Relaxed crystal structures

Bi2SbSe3 (P-3m1), relaxed in r2SCAN:
{"group": "P-3m1", "cell": {"a": 4.181, "c": 24.445}, "sites": [["Bi", "2c", 0, 0, 0.126], ["Bi", "2d", "1/3", "2/3", 0.2839], ["Sb", "2d", "1/3", "2/3", 0.5322], ["Se", "2c", 0, 0, 0.3473], ["Se", "2d", "1/3", "2/3", 0.0633], ["Se", "2d", "1/3", "2/3", 0.7946]]}

GeSb4Se4 (P-3m1), relaxed in r2SCAN:
{"group": "P-3m1", "cell": {"a": 4.064, "c": 18.085}, "sites": [["Ge", "1a", 0, 0, 0], ["Sb", "2d", "1/3", "2/3", 0.1922], ["Sb", "2d", "1/3", "2/3", 0.5449], ["Se", "2c", 0, 0, 0.2767], ["Se", "2d", "1/3", "2/3", 0.9125]]}

ZrSbSe (Immm), relaxed in r2SCAN:
{"group": "Immm", "cell": {"a": 3.822, "b": 5.65, "c": 13.109}, "sites": [["Zr", "4i", 0, 0, 0.3596], ["Sb", "4g", 0, 0.2429, 0], ["Se", "4j", 0.5, 0, 0.2108]]}

ZrSbSe (Pnma), relaxed in r2SCAN:
{"group": "Pnma", "cell": {"a": 7.966, "b": 3.851, "c": 8.797}, "sites": [["Zr", "4c", 0.2863, 0.25, 0.3696], ["Sb", "4c", 0.0153, 0.25, 0.6398], ["Se", "4c", 0.1337, 0.25, 0.0842]]}
